Relaxed crystal structures

CoAsO4 (Cmmm), relaxed in r2SCAN+U:
{"group": "Cmmm", "cell": {"a": 5.994, "b": 6.189, "c": 2.876}, "sites": [["Co", "2a", 0, 0, 0], ["As", "2c", 0.5, 0, 0.5], ["O", "4h", 0.2015, 0, 0.5], ["O", "4i", 0, 0.3089, 0]]}
